Relaxed surfaces of CuSiGaTe4 (I-4)

Miller indices refer to the conventional cell with roughly a = 6.0 Å, c = 11.5 Å. A slab's termination, or an adsorbate's site, needn't be the most stable one. Unless it was free, the lattice is the bulk crystal's, which may come from another functional.

A (100) slab (3 Cu, 3 Ga, 3 Si and 12 Te atoms), relaxed in r2SCAN:
21
Lattice="5.8967 0 0 0 11.6808 0 0 0 23.3543" pbc="T T F"
Te 4.992 1.904 7.205
Te 1.097 3.95 7.334
Si 5.476 5.944 8.59
Ga 3.084 2.923 8.864
Cu 5.534 0.387 9.102
Te 1.478 7.252 9.96
Te 4.311 10.08 10.07
Te 1.52 1.395 10.373
Te 4.521 4.402 10.435
Cu 2.948 5.987 11.677
Ga 0 8.586 11.677
Si 2.948 11.478 11.677
Te 1.376 4.402 12.92
Te 4.376 1.395 12.981
Te 1.586 10.08 13.285
Te 4.419 7.252 13.394
Cu 0.363 0.387 14.252
Ga 2.812 2.923 14.491
Si 0.421 5.944 14.764
Te 4.8 3.95 16.02
Te 0.904 1.904 16.149

A (100) slab with CO added as an adsorbate (1 C, 6 Cu, 6 Ga, 1 O, 6 Si and 24 Te atoms), relaxed in r2SCAN with the first 24 atoms held:
44
Lattice="-11.7934 0 0 -5.8967 -11.6808 0 0 0 23.3543" pbc="T T F"
Te -12.698 -9.777 5.955
Te -6.801 -9.777 5.955
Te -10.697 -7.731 6.084
Te -4.8 -7.731 6.084
Si -12.214 -5.737 7.34
Si -6.318 -5.737 7.34
Ga -14.606 -8.758 7.614
Ga -8.709 -8.758 7.614
Cu -12.156 -11.294 7.852
Cu -6.259 -11.294 7.852
Te -10.316 -4.429 8.71
Te -4.419 -4.429 8.71
Te -7.482 -1.601 8.82
Te -1.586 -1.601 8.82
Te -16.17 -10.286 9.123
Te -10.273 -10.286 9.123
Te -13.169 -7.279 9.185
Te -7.272 -7.279 9.185
Cu -8.845 -5.694 10.427
Cu -2.948 -5.694 10.427
Ga -11.793 -3.095 10.427
Ga -5.897 -3.095 10.427
Si -8.845 -0.203 10.427
Si -2.948 -0.203 10.427
Te -7.414 -10.231 11.641
Te -4.588 -7.315 11.569
Te -13.267 -10.416 11.907
Te -10.222 -7.308 11.931
Te -10.222 -1.617 12.023
Te -4.315 -1.636 11.985
Te -7.369 -4.444 12.143
Te -13.387 -4.326 12.155
Cu -17.382 -11.314 12.935
Si -12.167 -6.333 13.001
Ga -14.985 -8.806 13.164
Si -5.458 -5.794 13.478
Cu -5.897 -0.191 13.54
Ga -8.962 -9.199 13.569
C -6.952 -1.29 14.567
Te -6.936 -7.785 14.773
Te -13.431 -7.367 14.792
Te -5.006 -9.852 14.874
Te -10.342 -10.52 15.146
O -7.603 -1.807 15.342

A (100) slab with CO added as an adsorbate (1 C, 6 Cu, 6 Ga, 1 O, 6 Si and 24 Te atoms), relaxed in r2SCAN with the first 24 atoms held:
44
Lattice="-11.7934 0 0 -5.8967 -11.6808 0 0 0 23.3543" pbc="T T F"
Te -12.698 -9.777 5.955
Te -6.801 -9.777 5.955
Te -10.697 -7.731 6.084
Te -4.8 -7.731 6.084
Si -12.214 -5.737 7.34
Si -6.318 -5.737 7.34
Ga -14.606 -8.758 7.614
Ga -8.709 -8.758 7.614
Cu -12.156 -11.294 7.852
Cu -6.259 -11.294 7.852
Te -10.316 -4.429 8.71
Te -4.419 -4.429 8.71
Te -7.482 -1.601 8.82
Te -1.586 -1.601 8.82
Te -16.17 -10.286 9.123
Te -10.273 -10.286 9.123
Te -13.169 -7.279 9.185
Te -7.272 -7.279 9.185
Cu -8.845 -5.694 10.427
Cu -2.948 -5.694 10.427
Ga -11.793 -3.095 10.427
Ga -5.897 -3.095 10.427
Si -8.845 -0.203 10.427
Si -2.948 -0.203 10.427
Te -4.469 -7.421 11.746
Te -13.28 -10.308 11.764
Te -7.386 -10.316 11.783
Te -10.345 -7.388 11.781
Te -10.211 -1.656 11.989
Te -4.325 -1.647 11.99
Te -7.512 -4.317 12.145
Te -13.379 -4.319 12.161
Si -12.193 -6.366 12.975
Cu -17.335 -11.382 13.098
Cu -11.454 -11.378 13.099
Si -6.208 -6.294 13.118
Ga -14.963 -9.125 13.505
Ga -9.056 -9.136 13.542
C -5.138 -5.29 14.306
Te -13.356 -7.381 14.821
Te -7.459 -7.437 14.888
O -4.469 -4.688 14.995
Te -16.248 -10.491 15.143
Te -10.375 -10.491 15.153

A (100) slab (6 Cu, 6 Ga, 6 Si and 24 Te atoms), relaxed in r2SCAN with the first 24 atoms held:
42
Lattice="-11.7934 0 0 -5.8967 -11.6808 0 0 0 23.3543" pbc="T T F"
Te -12.698 -9.777 5.955
Te -6.801 -9.777 5.955
Te -10.697 -7.731 6.084
Te -4.8 -7.731 6.084
Si -12.214 -5.737 7.34
Si -6.318 -5.737 7.34
Ga -14.606 -8.758 7.614
Ga -8.709 -8.758 7.614
Cu -12.156 -11.294 7.852
Cu -6.259 -11.294 7.852
Te -10.316 -4.429 8.71
Te -4.419 -4.429 8.71
Te -7.482 -1.601 8.82
Te -1.586 -1.601 8.82
Te -16.17 -10.286 9.123
Te -10.273 -10.286 9.123
Te -13.169 -7.279 9.185
Te -7.272 -7.279 9.185
Cu -8.845 -5.694 10.427
Cu -2.948 -5.694 10.427
Ga -11.793 -3.095 10.427
Ga -5.897 -3.095 10.427
Si -8.845 -0.203 10.427
Si -2.948 -0.203 10.427
Te -4.6 -7.3 11.57
Te -7.422 -10.225 11.653
Te -13.314 -10.408 11.934
Te -10.192 -7.29 11.974
Te -4.3 -1.65 11.989
Te -10.23 -1.61 12.023
Te -7.378 -4.426 12.148
Te -13.379 -4.333 12.158
Cu -17.385 -11.305 12.942
Si -12.163 -6.342 13.01
Cu -11.389 -11.425 13.197
Ga -15.006 -8.769 13.186
Si -5.464 -5.775 13.475
Ga -8.94 -9.197 13.604
Te -6.927 -7.759 14.787
Te -13.421 -7.367 14.811
Te -5.011 -9.839 14.885
Te -10.295 -10.5 15.222
